Relaxed surfaces of CoAl3Ti2 (P4/mmm)

Miller indices refer to the conventional cell with roughly a = 2.8 Å, c = 10.9 Å. A slab's termination, or an adsorbate's site, needn't be the most stable one. Unless it was free, the lattice is the bulk crystal's, which may come from another functional.

A (110) slab (36 Al, 12 Co and 24 Ti atoms), relaxed in r2SCAN:
72
Lattice="4.0113 0 0 0 21.6239 0 0 0 24.7283" pbc="T T F"
Co 2.006 0 7.298
Al 0 1.383 7.318
Al 0 9.429 7.318
Co 2.006 10.812 7.298
Al 0 12.195 7.318
Al 0 20.241 7.318
Ti 2.006 3.398 7.434
Al 0 5.406 7.434
Ti 2.006 7.414 7.434
Ti 2.006 14.21 7.434
Al 0 16.218 7.434
Ti 2.006 18.226 7.434
Al 2.006 1.36 9.326
Ti 0 3.318 9.33
Ti 0 7.494 9.33
Al 2.006 9.452 9.326
Al 2.006 12.172 9.326
Ti 0 14.13 9.33
Ti 0 18.306 9.33
Al 2.006 20.263 9.326
Co 0 0 9.382
Al 2.006 5.406 9.369
Co 0 10.812 9.382
Al 2.006 16.218 9.369
Al 0 5.406 11.341
Al 0 16.218 11.341
Co 2.006 0 11.372
Al 0 1.378 11.357
Ti 2.006 3.375 11.381
Ti 2.006 7.437 11.381
Al 0 9.434 11.357
Co 2.006 10.812 11.372
Al 0 12.19 11.357
Ti 2.006 14.187 11.381
Ti 2.006 18.249 11.381
Al 0 20.246 11.357
Ti 0 3.375 13.347
Ti 0 7.437 13.347
Ti 0 14.187 13.347
Ti 0 18.249 13.347
Co 0 0 13.356
Al 2.006 1.378 13.371
Al 2.006 5.406 13.387
Al 2.006 9.434 13.371
Co 0 10.812 13.356
Al 2.006 12.19 13.371
Al 2.006 16.218 13.387
Al 2.006 20.246 13.371
Co 2.006 0 15.346
Co 2.006 10.812 15.346
Al 0 1.36 15.402
Ti 2.006 3.318 15.398
Al 0 5.406 15.359
Ti 2.006 7.494 15.398
Al 0 9.452 15.402
Al 0 12.172 15.402
Ti 2.006 14.13 15.398
Al 0 16.218 15.359
Ti 2.006 18.306 15.398
Al 0 20.263 15.402
Ti 0 3.398 17.294
Al 2.006 5.406 17.294
Ti 0 7.414 17.294
Ti 0 14.21 17.294
Al 2.006 16.218 17.294
Ti 0 18.226 17.294
Co 0 0 17.43
Al 2.006 1.383 17.411
Al 2.006 9.429 17.411
Co 0 10.812 17.43
Al 2.006 12.195 17.411
Al 2.006 20.241 17.411

A (103) slab (30 Al, 10 Co and 20 Ti atoms), relaxed in r2SCAN:
60
Lattice="2.8364 0 0 0 27.5177 0 0 0 24.1177" pbc="T T F"
Al 1.418 0.166 7.251
Al 1.418 13.925 7.251
Al 1.418 5.049 7.534
Al 1.418 18.807 7.534
Ti 0 2.618 7.576
Co 0 11.978 7.581
Ti 0 16.377 7.576
Co 0 25.736 7.581
Ti 0 7.551 7.807
Al 1.418 9.987 7.812
Ti 0 21.309 7.807
Al 1.418 23.746 7.812
Al 1.418 12.208 9.53
Al 1.418 25.967 9.53
Ti 0 0.915 9.671
Ti 0 14.674 9.671
Co 0 10.241 9.845
Co 0 24 9.845
Al 1.418 3.389 9.858
Al 1.418 17.148 9.858
Ti 0 5.845 9.954
Ti 0 19.604 9.954
Al 1.418 8.291 10.086
Al 1.418 22.05 10.086
Al 1.418 10.467 11.803
Al 1.418 24.225 11.803
Ti 0 12.902 11.894
Ti 0 26.661 11.894
Al 1.418 1.617 12.059
Co 0 8.496 12.059
Al 1.418 15.376 12.059
Co 0 22.255 12.059
Ti 0 4.091 12.224
Ti 0 17.849 12.224
Al 1.418 6.526 12.314
Al 1.418 20.285 12.314
Al 1.418 8.701 14.032
Al 1.418 22.46 14.032
Ti 0 11.147 14.164
Ti 0 24.906 14.164
Co 0 6.751 14.273
Al 1.418 13.603 14.259
Co 0 20.51 14.273
Al 1.418 27.362 14.259
Ti 0 2.319 14.447
Ti 0 16.078 14.447
Al 1.418 4.785 14.587
Al 1.418 18.543 14.587
Al 1.418 7.005 16.306
Ti 0 9.442 16.311
Al 1.418 20.764 16.306
Ti 0 23.201 16.311
Ti 0 0.615 16.542
Co 0 5.015 16.536
Ti 0 14.374 16.542
Co 0 18.774 16.536
Al 1.418 11.944 16.584
Al 1.418 25.703 16.584
Al 1.418 3.068 16.867
Al 1.418 16.827 16.867

A (001) slab (6 Al, 2 Co and 4 Ti atoms, net moment 1.9 μB), relaxed in r2SCAN with the first 6 atoms held:
12
Lattice="2.8364 0 0 0 2.8364 0 0 0 34.3314" pbc="T T F"
Ti 0 0 12.135
Al 1.418 1.418 14.152
Ti 0 0 16.169
Al 1.418 1.418 18.162
Co 0 0 19.558
Al 1.418 1.418 20.954
Al 1.418 1.418 7.4
Co 0 0 8.66
Al 1.418 1.418 10.139
Ti 0 0 22.96
Al 1.418 1.418 24.938
Ti 0 0 26.878

A (102) slab (30 Al, 10 Co and 20 Ti atoms), relaxed in r2SCAN:
60
Lattice="2.8364 0 0 0 24.4196 0 0 0 27.2585" pbc="T T F"
Co 0 0.31 7.525
Al 1.418 10.06 7.841
Al 1.418 22.624 7.986
Ti 0 7.743 8.25
Al 1.418 5.229 8.454
Ti 0 20.171 8.489
Al 1.418 17.671 8.704
Ti 0 2.785 8.835
Ti 0 15.26 9.036
Al 1.418 12.78 9.093
Al 1.418 0.499 9.438
Co 0 10.873 9.631
Co 0 23.075 10.004
Al 1.418 8.96 10.339
Al 1.418 21.234 10.628
Ti 0 6.518 10.667
Ti 0 18.847 10.933
Al 1.418 4.067 10.978
Al 1.418 16.384 11.193
Ti 0 13.88 11.345
Ti 0 1.687 11.503
Al 1.418 11.438 11.583
Al 1.418 23.685 11.908
Co 0 9.554 12.229
Co 0 21.804 12.533
Al 1.418 7.648 12.839
Al 1.418 19.923 13.131
Ti 0 5.218 13.188
Ti 0 17.495 13.431
Al 1.418 2.81 13.629
Al 1.418 15.02 13.629
Ti 0 12.544 13.827
Ti 0 0.401 14.07
Al 1.418 10.116 14.126
Al 1.418 22.391 14.419
Co 0 8.235 14.725
Co 0 20.485 15.029
Al 1.418 6.354 15.35
Al 1.418 18.601 15.675
Ti 0 3.932 15.755
Ti 0 16.159 15.913
Al 1.418 13.655 16.064
Al 1.418 1.553 16.28
Ti 0 11.192 16.325
Al 1.418 8.805 16.63
Ti 0 23.521 16.59
Al 1.418 21.079 16.919
Co 0 6.964 17.254
Co 0 19.166 17.626
Al 1.418 5.121 17.82
Ti 0 14.779 18.222
Al 1.418 17.259 18.165
Ti 0 2.834 18.423
Al 1.418 12.368 18.553
Al 1.418 0.39 18.804
Ti 0 9.868 18.769
Ti 0 22.296 19.008
Al 1.418 7.415 19.271
Al 1.418 19.978 19.416
Co 0 5.309 19.733
